Relaxed structures from a DFT study of B on Ge's site in GeO2 (P3121)

They can include metastable forms and reference structures, such as a clean host or a free molecule. Learned potentials proposed many of the starting structures, and made any amorphous part.

A periodic cell (BGe41O84, net moment 1 μB), relaxed in HSE06:
126
Lattice="-2.533 4.3873 -11.3955 12.6649 -4.3873 0 -10.1319 -8.7745 0" pbc="T T T"
Ge -6.221 -2.003 -11.38
Ge -3.658 -6.397 -11.347
Ge -3.679 2.464 -11.324
O -9.386 -4.869 -10.88
O -4.303 -4.856 -10.864
O 0.775 -4.837 -10.9
O 3.293 -0.47 -10.855
O -1.771 -0.378 -10.898
O -6.837 -0.468 -10.85
O 8.471 -0.384 -10.693
O 1.318 -7.445 -10.056
O -1.179 -2.958 -10.059
O -6.306 -3.089 -10.02
O 3.813 -3.088 -10.035
O -3.784 1.331 -10.002
O 1.261 1.279 -10.05
O -3.696 -7.422 -9.941
Ge -0.195 -4.297 -9.564
Ge -10.369 -4.393 -9.523
Ge -5.281 -4.393 -9.498
Ge 4.845 -4.377 -9.491
Ge -2.746 0.031 -9.508
Ge 2.3 -0.001 -9.5
Ge 7.479 0.102 -9.333
O -1.314 -5.595 -9.087
O -6.3 -5.688 -8.95
O -3.745 -1.295 -8.995
O 1.29 -1.305 -8.951
O -1.265 3.097 -8.962
O 3.82 -5.668 -8.949
O 6.439 -1.214 -8.869
O -9.361 -3.939 -8.178
O -4.28 -3.918 -8.154
O 0.757 -3.917 -8.162
O 5.849 -3.886 -8.156
O -1.746 0.468 -8.149
O 3.278 0.471 -8.14
O -1.695 -8.21 -7.964
Ge -6.228 -6.778 -7.594
Ge 3.835 -6.776 -7.603
Ge -3.681 -2.373 -7.629
Ge 1.378 -2.392 -7.592
Ge 6.468 -2.371 -7.572
Ge -1.147 2.007 -7.605
B -1.209 -7.248 -7.117
O -4.606 -7.067 -7.052
O -2.057 -2.619 -7.059
O 0.489 1.779 -7.066
O 0.157 -7.172 -6.972
O 8.088 -2.657 -7.011
O -7.22 -2.62 -6.991
O 3.009 -2.641 -7.044
O 2.778 -6.186 -6.36
O -1.988 -6.426 -6.332
O -4.614 -1.736 -6.307
O -7.12 -6.131 -6.244
O 0.477 -1.778 -6.234
O 5.547 -1.769 -6.22
O 10.628 -1.778 -6.233
Ge -3.625 -6.493 -5.738
Ge 1.175 -6.459 -5.747
Ge -8.754 -6.37 -5.702
Ge 6.445 -6.396 -5.706
Ge -1.162 -1.999 -5.699
Ge 3.91 -2.008 -5.691
Ge 9.003 -2.028 -5.671
O 3.284 -9.229 -5.158
O -4.137 -4.921 -5.178
O 0.667 -4.892 -5.182
O 3.287 -0.477 -5.156
O -1.732 -9.267 -5.125
O 5.869 -4.857 -5.141
O -1.757 -0.461 -5.15
O -3.764 -7.543 -4.35
O -6.201 -3.139 -4.383
O -8.84 -7.465 -4.349
O 1.216 -7.505 -4.348
O -1.277 -3.076 -4.334
O 3.836 -3.096 -4.332
O 8.913 -3.095 -4.301
Ge -2.729 -8.811 -3.769
Ge 2.275 -8.77 -3.811
Ge -5.158 -4.423 -3.847
Ge -0.263 -4.385 -3.803
Ge 4.869 -4.386 -3.796
Ge 9.934 -4.398 -3.775
Ge 2.306 0.009 -3.8
O 1.278 -10.083 -3.256
O -6.209 -5.698 -3.3
O 3.858 -5.713 -3.313
O -1.294 -5.67 -3.245
O 8.898 -5.686 -3.248
O 1.269 -1.271 -3.245
O 6.403 -1.342 -3.217
O -6.821 -8.296 -2.456
O 3.258 -8.292 -2.451
O -4.206 -3.934 -2.466
O 0.743 -3.904 -2.463
O -1.746 -8.311 -2.421
O 5.841 -3.946 -2.418
O 10.917 -3.932 -2.413
Ge 1.388 -11.161 -1.893
Ge -6.187 -6.767 -1.927
Ge -1.167 -6.761 -1.892
Ge 3.906 -6.768 -1.93
Ge -3.674 -2.382 -1.885
Ge 1.346 -2.373 -1.896
Ge 6.467 -2.424 -1.853
O 3.028 -11.394 -1.37
O 0.478 -6.965 -1.369
O 5.524 -7.035 -1.354
O 2.984 -2.637 -1.369
O -4.572 -7.033 -1.341
O 8.085 -2.686 -1.27
O -2.05 -2.528 -1.292
O -7.104 -6.112 -0.594
O 3.016 -6.068 -0.605
O 0.499 -10.535 -0.528
O 8.055 -6.167 -0.548
O -2.054 -6.147 -0.526
O 5.53 -1.784 -0.532
O 0.478 -1.731 -0.526
Ge 3.94 -10.763 -0.029
Ge 6.423 -6.395 -0.006
Ge 1.387 -6.29 -0.047
Ge 3.888 -2.021 -0.014

A periodic cell (BGe41O84, charge -1), relaxed in HSE06:
126
Lattice="-2.533 4.3873 -11.3955 12.6649 -4.3873 0 -10.1319 -8.7745 0" pbc="T T T"
Ge -6.225 -2 -11.375
Ge -1.166 -2.122 -11.314
Ge -3.666 2.46 -11.32
O -9.342 -4.88 -10.868
O -4.303 -4.832 -10.863
O 3.265 -0.496 -10.871
O 0.703 -4.916 -10.771
O -1.746 -0.558 -10.809
O -6.835 -0.462 -10.843
O 8.498 -0.388 -10.708
O -3.745 -7.464 -10.068
O 1.296 -7.536 -10.103
O 1.292 1.276 -10.051
O -1.284 -3.216 -9.97
O -6.313 -3.088 -10.019
O 3.8 -3.099 -10.047
O -3.746 1.286 -10.031
Ge -10.354 -4.419 -9.525
Ge -5.286 -4.392 -9.496
Ge 4.85 -4.366 -9.483
Ge -2.744 -0.023 -9.49
Ge 2.311 -0.018 -9.491
Ge -0.295 -4.546 -9.364
Ge 7.523 0.188 -9.351
O -6.309 -5.69 -8.962
O -1.227 3.048 -8.973
O 3.841 -5.665 -8.933
O -3.793 -1.296 -8.942
O 1.278 -1.296 -8.929
O 6.489 -1.158 -8.89
O -1.286 -5.809 -8.775
O -9.363 -3.935 -8.181
O 5.859 -3.834 -8.171
O 3.318 0.462 -8.154
O 0.78 -3.951 -8.113
O -4.316 -3.921 -8.129
O -1.75 0.439 -8.132
O -1.727 -8.029 -7.997
Ge -6.19 -6.781 -7.603
Ge 3.843 -6.779 -7.589
B -1.182 -6.715 -7.603
Ge -3.701 -2.39 -7.589
Ge 1.37 -2.415 -7.593
Ge 6.488 -2.312 -7.602
Ge -1.131 1.974 -7.605
O 0.227 -6.903 -7.206
O -4.56 -7.023 -7.09
O 3.015 -2.617 -7.056
O 0.505 1.739 -7.069
O -7.202 -2.643 -7.004
O -2.073 -2.613 -7.033
O 8.101 -2.628 -7.031
O -1.918 -6.162 -6.436
O -7.105 -6.152 -6.256
O 2.836 -6.201 -6.308
O -4.628 -1.748 -6.262
O 0.476 -1.785 -6.231
O 10.653 -1.795 -6.237
O 5.556 -1.747 -6.237
Ge 1.15 -6.413 -5.854
Ge -3.505 -6.39 -5.842
Ge -8.739 -6.386 -5.715
Ge 6.423 -6.424 -5.686
Ge -1.155 -2.017 -5.68
Ge 3.921 -1.994 -5.706
Ge 9.018 -2.011 -5.687
O 3.294 -9.241 -5.196
O -4.165 -4.877 -5.214
O 3.303 -0.466 -5.151
O -1.692 -9.261 -5.12
O 0.753 -4.862 -5.144
O 5.795 -4.902 -5.13
O -1.736 -0.473 -5.128
O 1.155 -7.534 -4.487
O -8.831 -7.468 -4.351
O -3.672 -7.444 -4.438
O -6.229 -3.154 -4.355
O -1.258 -3.094 -4.315
O 3.831 -3.078 -4.343
O 8.9 -3.114 -4.343
Ge 2.236 -8.749 -3.896
Ge -5.158 -4.438 -3.858
Ge -2.724 -8.751 -3.821
Ge -0.224 -4.398 -3.795
Ge 4.832 -4.379 -3.779
Ge 9.93 -4.392 -3.78
Ge 2.316 0.01 -3.796
O 1.265 -10.075 -3.313
O -6.216 -5.699 -3.288
O 6.356 -1.253 -3.266
O -1.239 -5.686 -3.22
O 8.903 -5.685 -3.244
O 3.782 -5.633 -3.198
O 1.287 -1.277 -3.239
O 3.213 -8.274 -2.525
O -4.197 -3.943 -2.479
O 5.864 -3.897 -2.462
O -6.832 -8.288 -2.439
O -1.783 -8.303 -2.422
O 0.754 -3.906 -2.436
O 10.902 -3.9 -2.421
Ge 1.378 -11.12 -1.925
Ge -6.216 -6.752 -1.904
Ge -1.154 -6.782 -1.871
Ge 3.856 -6.79 -1.899
Ge -3.67 -2.392 -1.89
Ge 1.369 -2.379 -1.89
Ge 6.466 -2.357 -1.922
O 3.014 -11.357 -1.395
O 5.496 -7.05 -1.372
O 3.01 -2.64 -1.367
O 8.095 -2.592 -1.369
O 0.466 -7.063 -1.31
O -4.599 -7.021 -1.325
O -2.049 -2.529 -1.285
O 0.486 -10.477 -0.574
O 8.033 -6.188 -0.567
O -7.147 -6.098 -0.581
O 5.552 -1.771 -0.558
O 2.99 -6.245 -0.491
O -2.06 -6.144 -0.524
O 0.498 -1.75 -0.52
Ge -1.135 -10.751 -0.004
Ge 3.894 -10.773 -0.006
Ge 6.402 -6.417 -0.024
Ge 3.923 -2.026 -0.015

A periodic cell (BGe41O84, net moment 1 μB), relaxed in DD-r2SCAN (33.9% exact exchange):
126
Lattice="-2.4979 4.3265 -11.2657 12.4895 -4.3265 0 -9.9916 -8.653 0" pbc="T T T"
Ge -3.607 -6.295 -11.217
Ge -6.131 -1.965 -11.248
Ge -3.625 2.441 -11.19
O -9.268 -4.79 -10.755
O 0.748 -4.762 -10.768
O -1.759 -0.367 -10.769
O -4.259 -4.773 -10.744
O 3.23 -0.451 -10.734
O -6.755 -0.447 -10.732
O 8.339 -0.364 -10.576
O 1.28 -7.336 -9.933
O -6.236 -3.033 -9.896
O 3.744 -3.033 -9.909
O -1.187 -2.92 -9.93
O -3.745 1.324 -9.877
O 1.225 1.27 -9.923
O -3.666 -7.307 -9.824
Ge -10.25 -4.338 -9.41
Ge -5.233 -4.336 -9.387
Ge -0.22 -4.252 -9.441
Ge 4.758 -4.32 -9.381
Ge -2.73 0.024 -9.393
Ge 2.243 -0.01 -9.387
Ge 7.356 0.105 -9.224
O -1.337 -5.543 -8.987
O -6.231 -5.631 -8.854
O 3.754 -5.611 -8.854
O -3.714 -1.295 -8.891
O 1.255 -1.314 -8.852
O -1.265 3.03 -8.863
O 6.338 -1.211 -8.771
O -9.254 -3.904 -8.071
O 0.725 -3.891 -8.05
O 5.756 -3.851 -8.053
O -4.24 -3.884 -8.049
O -1.737 0.438 -8.042
O 3.215 0.441 -8.035
O -1.686 -8.112 -7.86
Ge -6.141 -6.704 -7.505
Ge 3.787 -6.7 -7.514
Ge -3.63 -2.36 -7.536
Ge 1.359 -2.383 -7.499
Ge 6.382 -2.353 -7.483
Ge -1.128 1.959 -7.513
B -1.181 -7.15 -7.037
O -4.529 -6.976 -6.979
O -2.018 -2.589 -6.98
O 2.978 -2.613 -6.965
O 0.496 1.749 -6.988
O 0.178 -7.07 -6.906
O -7.103 -2.588 -6.92
O 7.991 -2.623 -6.934
O -1.946 -6.325 -6.254
O 2.761 -6.1 -6.271
O -7.008 -6.048 -6.163
O 0.481 -1.758 -6.151
O -4.535 -1.718 -6.218
O 10.496 -1.756 -6.15
O 5.482 -1.748 -6.139
Ge -3.57 -6.39 -5.675
Ge 1.165 -6.352 -5.681
Ge -8.63 -6.27 -5.634
Ge 6.356 -6.299 -5.635
Ge -1.146 -1.962 -5.628
Ge 3.857 -1.971 -5.622
Ge 8.883 -1.989 -5.601
O -1.719 -9.125 -5.069
O 3.224 -9.087 -5.103
O -4.097 -4.838 -5.125
O 0.644 -4.806 -5.126
O 5.763 -4.78 -5.085
O 3.226 -0.457 -5.102
O -1.748 -0.441 -5.092
O -3.723 -7.422 -4.295
O 1.182 -7.386 -4.291
O -8.732 -7.347 -4.288
O -6.132 -3.085 -4.318
O -1.277 -3.021 -4.27
O 3.764 -3.04 -4.27
O 8.772 -3.041 -4.24
Ge 2.22 -8.65 -3.766
Ge -5.107 -4.367 -3.799
Ge -0.281 -4.327 -3.753
Ge 2.252 0.005 -3.753
Ge -2.713 -8.691 -3.724
Ge 4.774 -4.328 -3.745
Ge 9.774 -4.34 -3.726
O -6.139 -5.639 -3.265
O 3.782 -5.65 -3.27
O 1.242 -9.96 -3.223
O -1.288 -5.615 -3.212
O 8.759 -5.627 -3.212
O 1.235 -1.273 -3.211
O 6.294 -1.339 -3.185
O -6.742 -8.202 -2.417
O -1.736 -8.218 -2.383
O 3.197 -8.199 -2.413
O -4.16 -3.902 -2.427
O 0.717 -3.87 -2.42
O 5.746 -3.911 -2.381
O 10.751 -3.895 -2.373
Ge 1.37 -11.02 -1.868
Ge -6.099 -6.692 -1.9
Ge -1.146 -6.687 -1.866
Ge 3.853 -6.695 -1.9
Ge -3.62 -2.369 -1.859
Ge 1.33 -2.356 -1.868
Ge 6.378 -2.406 -1.831
O 2.999 -11.237 -1.36
O 0.486 -6.876 -1.354
O 2.956 -2.606 -1.355
O -4.494 -6.94 -1.331
O 5.461 -6.944 -1.342
O 7.987 -2.646 -1.266
O -2.007 -2.5 -1.279
O -6.992 -6.032 -0.574
O 2.989 -5.999 -0.576
O 0.506 -10.389 -0.51
O -2.011 -6.064 -0.51
O 7.957 -6.085 -0.53
O 5.466 -1.764 -0.514
O 0.486 -1.709 -0.508
Ge 3.888 -10.605 -0.024
Ge 6.336 -6.297 -0.002
Ge 1.37 -6.202 -0.036
Ge 3.837 -1.984 -0.008

A periodic cell (BGe41O84, charge -1), relaxed in DD-r2SCAN (33.9% exact exchange):
126
Lattice="-2.4979 4.3265 -11.2657 12.4895 -4.3265 0 -9.9916 -8.653 0" pbc="T T T"
Ge -1.143 -2.077 -11.185
Ge -6.134 -1.954 -11.248
Ge -3.611 2.443 -11.192
O -9.224 -4.79 -10.75
O 3.206 -0.467 -10.756
O 0.685 -4.825 -10.659
O -4.255 -4.743 -10.749
O -1.731 -0.531 -10.693
O -6.754 -0.435 -10.73
O 8.365 -0.361 -10.597
O 1.263 -7.412 -9.985
O -3.705 -7.333 -9.942
O -6.239 -3.025 -9.899
O 3.737 -3.033 -9.924
O -3.707 1.287 -9.91
O 1.26 1.278 -9.929
O -1.277 -3.154 -9.849
Ge -10.233 -4.355 -9.418
Ge -5.233 -4.328 -9.39
Ge 4.764 -4.301 -9.376
Ge -2.724 -0.02 -9.382
Ge 2.258 -0.014 -9.383
Ge -0.305 -4.48 -9.261
Ge 7.401 0.191 -9.245
O -6.235 -5.625 -8.87
O -1.225 2.991 -8.88
O 3.773 -5.598 -8.84
O -3.751 -1.294 -8.848
O 1.245 -1.29 -8.834
O 6.386 -1.152 -8.8
O -1.279 -5.744 -8.69
O -9.251 -3.893 -8.079
O 5.769 -3.794 -8.072
O 3.259 0.442 -8.054
O -4.268 -3.882 -8.031
O 0.76 -3.91 -8.014
O -1.739 0.418 -8.031
O -1.71 -7.94 -7.894
Ge -6.1 -6.697 -7.519
Ge 3.793 -6.695 -7.503
B -1.158 -6.636 -7.518
Ge -3.642 -2.371 -7.503
Ge 1.357 -2.391 -7.506
Ge 6.406 -2.289 -7.518
Ge -1.11 1.935 -7.519
O 0.246 -6.813 -7.136
O -4.482 -6.924 -7.019
O -2.026 -2.578 -6.959
O 2.991 -2.577 -6.984
O 8.01 -2.583 -6.962
O 0.516 1.718 -6.998
O -7.086 -2.602 -6.935
O -1.873 -6.074 -6.352
O -6.991 -6.059 -6.18
O 2.812 -6.108 -6.226
O 0.488 -1.756 -6.151
O 10.525 -1.765 -6.158
O -4.546 -1.723 -6.184
O 5.497 -1.719 -6.16
Ge -3.453 -6.287 -5.775
Ge 1.138 -6.305 -5.788
Ge -8.613 -6.279 -5.652
Ge 6.34 -6.317 -5.623
Ge -1.132 -1.972 -5.615
Ge 8.901 -1.962 -5.623
Ge 3.874 -1.948 -5.642
O -4.117 -4.791 -5.165
O -1.679 -9.111 -5.066
O 3.236 -9.092 -5.145
O 0.726 -4.77 -5.098
O 5.704 -4.814 -5.081
O -1.724 -0.446 -5.079
O 3.246 -0.439 -5.101
O 1.127 -7.404 -4.426
O -3.636 -7.322 -4.38
O -8.722 -7.345 -4.297
O -6.155 -3.092 -4.3
O 8.763 -3.051 -4.289
O -1.253 -3.03 -4.256
O 3.766 -3.014 -4.287
Ge 2.186 -8.623 -3.852
Ge -2.705 -8.626 -3.776
Ge -5.103 -4.375 -3.816
Ge -0.24 -4.332 -3.752
Ge 2.265 0.013 -3.755
Ge 4.746 -4.315 -3.737
Ge 9.773 -4.327 -3.739
O 1.231 -9.945 -3.284
O -6.143 -5.634 -3.26
O -1.235 -5.619 -3.193
O 3.719 -5.571 -3.172
O 8.768 -5.619 -3.216
O 1.255 -1.271 -3.211
O 6.254 -1.248 -3.235
O 3.156 -8.175 -2.488
O -6.749 -8.188 -2.406
O -1.77 -8.2 -2.386
O -4.15 -3.903 -2.446
O 0.734 -3.866 -2.401
O 5.771 -3.857 -2.426
O 10.739 -3.857 -2.387
Ge 1.363 -10.974 -1.905
Ge -6.124 -6.67 -1.884
Ge 3.808 -6.708 -1.877
Ge -3.613 -2.37 -1.87
Ge 1.355 -2.356 -1.868
Ge 6.382 -2.335 -1.9
Ge -1.133 -6.697 -1.849
O 2.988 -11.196 -1.39
O 5.436 -6.951 -1.363
O 2.985 -2.599 -1.359
O 8 -2.553 -1.361
O 0.476 -6.963 -1.302
O -4.517 -6.921 -1.32
O -2.005 -2.492 -1.279
O 0.496 -10.326 -0.561
O 7.937 -6.097 -0.556
O -7.03 -6.012 -0.568
O 2.966 -6.153 -0.48
O -2.015 -6.051 -0.511
O 0.507 -1.722 -0.506
O 5.492 -1.742 -0.543
Ge -1.114 -10.582 -0.005
Ge 3.846 -10.607 -0.009
Ge 6.318 -6.309 -0.025
Ge 3.874 -1.98 -0.014

A periodic cell (BGe41O84, net moment 1 μB), relaxed in r2SCAN:
126
Lattice="-2.4937 4.3191 -11.3492 12.4683 -4.3191 0 -9.9746 -8.6383 0" pbc="T T T"
Ge -3.602 -6.273 -11.293
Ge -6.112 -1.953 -11.338
Ge -3.618 2.441 -11.274
O -9.246 -4.74 -10.85
O 0.765 -4.7 -10.879
O -1.755 -0.329 -10.87
O -4.257 -4.723 -10.839
O -6.738 -0.405 -10.842
O 3.231 -0.408 -10.834
O 8.32 -0.326 -10.68
O 1.248 -7.296 -9.976
O -6.266 -3.006 -9.95
O 3.713 -3.005 -9.955
O -1.223 -2.902 -9.987
O 1.184 1.282 -9.974
O -3.704 -7.28 -9.872
O -3.778 1.334 -9.927
Ge -10.244 -4.329 -9.475
Ge -5.244 -4.327 -9.451
Ge -0.237 -4.259 -9.519
Ge 4.747 -4.315 -9.453
Ge -2.736 0.019 -9.462
Ge 2.226 -0.016 -9.456
Ge 7.332 0.103 -9.291
O -1.354 -5.573 -9.09
O 3.714 -5.623 -8.952
O -3.746 -1.316 -8.978
O -6.268 -5.641 -8.944
O 1.215 -1.342 -8.948
O 6.29 -1.231 -8.863
O -1.302 3.006 -8.95
O -9.246 -3.936 -8.097
O -4.25 -3.916 -8.073
O 0.71 -3.938 -8.088
O 5.753 -3.894 -8.089
O -1.735 0.395 -8.077
O 3.202 0.396 -8.067
O -1.678 -8.141 -7.9
Ge -6.136 -6.703 -7.561
Ge 3.789 -6.694 -7.571
Ge -3.623 -2.366 -7.585
Ge 1.351 -2.398 -7.559
Ge -1.123 1.946 -7.568
Ge 6.374 -2.362 -7.539
B -1.163 -7.152 -7.098
O -4.497 -6.993 -7.059
O -1.983 -2.607 -7.05
O 0.529 1.722 -7.062
O 0.209 -7.078 -6.981
O -7.049 -2.606 -7.006
O 2.998 -2.64 -7.043
O 8.011 -2.641 -7.009
O -1.915 -6.286 -6.324
O 2.799 -6.056 -6.288
O 0.539 -10.374 -6.168
O -6.966 -6.014 -6.184
O -4.49 -1.691 -6.229
O 0.51 -1.735 -6.177
O 5.5 -1.73 -6.161
Ge -3.559 -6.366 -5.731
Ge -8.615 -6.251 -5.672
Ge 1.174 -6.329 -5.725
Ge 6.349 -6.279 -5.677
Ge 3.846 -1.963 -5.669
Ge -1.142 -1.949 -5.666
Ge 8.873 -1.981 -5.641
O 3.214 -9.031 -5.162
O -4.086 -4.786 -5.195
O 0.647 -4.753 -5.19
O 5.744 -4.731 -5.153
O 3.216 -0.417 -5.169
O -1.713 -9.071 -5.129
O -1.739 -0.397 -5.143
O -3.738 -7.379 -4.313
O -8.755 -7.314 -4.29
O 1.148 -7.348 -4.297
O -6.163 -3.062 -4.324
O -1.308 -2.995 -4.274
O 3.714 -3.014 -4.277
O 8.719 -3.017 -4.245
Ge -2.716 -8.672 -3.753
Ge 2.208 -8.63 -3.787
Ge -5.109 -4.36 -3.832
Ge -0.286 -4.318 -3.782
Ge 4.753 -4.318 -3.774
Ge 2.237 0.004 -3.782
Ge 9.749 -4.329 -3.745
O 1.199 -9.951 -3.251
O -6.165 -5.652 -3.318
O 3.745 -5.661 -3.317
O -1.316 -5.628 -3.268
O 8.71 -5.635 -3.255
O 1.193 -1.29 -3.258
O 6.241 -1.346 -3.234
O -6.726 -8.232 -2.412
O -1.727 -8.246 -2.377
O 3.202 -8.225 -2.405
O -4.154 -3.937 -2.424
O 0.721 -3.905 -2.412
O 5.74 -3.939 -2.38
O 10.727 -3.917 -2.353
Ge 1.374 -11.001 -1.866
Ge -6.08 -6.692 -1.918
Ge -1.134 -6.684 -1.885
Ge 3.859 -6.69 -1.911
Ge -3.607 -2.376 -1.872
Ge 1.331 -2.359 -1.88
Ge 6.371 -2.403 -1.847
O 3.03 -11.237 -1.384
O -4.445 -6.951 -1.373
O 5.496 -6.951 -1.375
O 0.526 -6.884 -1.395
O 2.985 -2.617 -1.388
O 8.011 -2.651 -1.304
O -1.963 -2.525 -1.318
O -6.937 -6.003 -0.554
O 3.023 -5.963 -0.556
O -4.483 -10.376 -0.492
O 0.543 -10.345 -0.464
O 7.988 -6.052 -0.503
O -1.969 -6.031 -0.495
O 0.518 -1.682 -0.487
Ge 3.894 -10.573 -0.018
Ge 6.338 -6.276 0.001
Ge 1.376 -6.184 -0.038
Ge 3.835 -1.972 -0.004

A periodic cell (BGe41O84, charge -1), relaxed in r2SCAN:
126
Lattice="-2.4937 4.3191 -11.3492 12.4683 -4.3191 0 -9.9746 -8.6383 0" pbc="T T T"
Ge -1.131 -2.065 -11.268
Ge -6.117 -1.941 -11.337
Ge -3.607 2.443 -11.28
O -9.209 -4.737 -10.852
O -4.25 -4.696 -10.854
O 3.205 -0.417 -10.858
O 0.688 -4.773 -10.765
O -1.721 -0.489 -10.797
O -6.742 -0.394 -10.838
O 8.339 -0.323 -10.71
O 1.222 -7.374 -10.025
O -3.746 -7.304 -9.988
O -6.265 -3 -9.955
O 3.705 -2.998 -9.969
O -3.745 1.298 -9.963
O 1.218 1.299 -9.978
O -1.307 -3.133 -9.902
Ge -10.228 -4.345 -9.484
Ge -5.237 -4.319 -9.462
Ge -2.729 -0.019 -9.453
Ge 2.243 -0.011 -9.454
Ge 4.748 -4.294 -9.447
Ge -0.308 -4.476 -9.33
Ge 7.375 0.189 -9.313
O -6.265 -5.631 -8.958
O -1.264 2.97 -8.967
O 3.725 -5.607 -8.938
O -3.776 -1.314 -8.939
O 1.205 -1.306 -8.928
O 6.336 -1.174 -8.894
O -1.291 -5.762 -8.765
O -9.238 -3.926 -8.11
O -4.261 -3.916 -8.069
O 5.764 -3.838 -8.104
O -1.737 0.381 -8.066
O 3.248 0.404 -8.086
O 0.771 -3.943 -8.049
O -1.703 -7.964 -7.933
Ge -6.09 -6.691 -7.572
Ge 3.791 -6.687 -7.56
B -1.145 -6.645 -7.572
Ge -3.628 -2.377 -7.559
Ge 1.361 -2.392 -7.563
Ge 6.4 -2.298 -7.575
Ge -1.107 1.928 -7.573
O 0.274 -6.826 -7.205
O -4.447 -6.943 -7.094
O 3.023 -2.59 -7.062
O 0.546 1.699 -7.07
O -7.034 -2.611 -7.024
O -1.984 -2.601 -7.036
O 8.034 -2.596 -7.042
O -1.839 -6.065 -6.386
O 0.566 -10.374 -6.177
O 2.844 -6.074 -6.243
O -6.947 -6.021 -6.199
O -4.498 -1.698 -6.205
O 0.521 -1.725 -6.176
O 5.526 -1.702 -6.177
Ge -3.443 -6.275 -5.816
Ge 1.144 -6.285 -5.828
Ge -8.595 -6.257 -5.69
Ge 6.335 -6.296 -5.67
Ge -1.125 -1.958 -5.657
Ge 3.873 -1.938 -5.682
Ge 8.888 -1.947 -5.665
O 3.236 -9.033 -5.198
O 5.693 -4.762 -5.151
O -4.108 -4.744 -5.227
O 0.73 -4.716 -5.159
O 3.244 -0.398 -5.161
O -1.68 -9.05 -5.131
O -1.725 -0.403 -5.144
O 1.1 -7.363 -4.419
O -3.672 -7.289 -4.384
O -8.744 -7.315 -4.304
O -6.185 -3.07 -4.313
O -1.284 -3.002 -4.263
O 3.719 -2.993 -4.294
O 8.706 -3.025 -4.298
Ge 2.179 -8.605 -3.868
Ge -2.714 -8.611 -3.801
Ge -5.109 -4.369 -3.849
Ge -0.248 -4.324 -3.78
Ge 4.727 -4.312 -3.768
Ge 9.743 -4.318 -3.768
Ge 2.25 0.01 -3.782
O 1.195 -9.944 -3.321
O -6.175 -5.645 -3.312
O 8.712 -5.627 -3.266
O 1.214 -1.29 -3.258
O 6.205 -1.267 -3.281
O -1.268 -5.631 -3.249
O 3.681 -5.593 -3.229
O 3.162 -8.211 -2.468
O -6.737 -8.217 -2.399
O -1.764 -8.227 -2.381
O -4.154 -3.935 -2.439
O 0.733 -3.903 -2.392
O 5.758 -3.894 -2.42
O 10.72 -3.891 -2.383
Ge 1.366 -10.966 -1.914
Ge -6.108 -6.668 -1.901
Ge -1.122 -6.692 -1.867
Ge 3.815 -6.706 -1.889
Ge -3.604 -2.374 -1.887
Ge 1.355 -2.362 -1.88
Ge 6.373 -2.343 -1.913
O 3.017 -11.205 -1.419
O 5.472 -6.953 -1.396
O -4.471 -6.929 -1.363
O 3.012 -2.614 -1.392
O 8.018 -2.576 -1.395
O 0.515 -6.967 -1.341
O -1.964 -2.518 -1.324
O -4.459 -10.356 -0.522
O 0.528 -10.296 -0.533
O 3.001 -6.116 -0.461
O 7.969 -6.055 -0.53
O -6.98 -5.982 -0.548
O -1.975 -6.016 -0.496
O 0.537 -1.702 -0.484
Ge -1.112 -10.561 -0.004
Ge 3.847 -10.58 -0.009
Ge 6.322 -6.281 -0.022
Ge 3.869 -1.964 -0.013
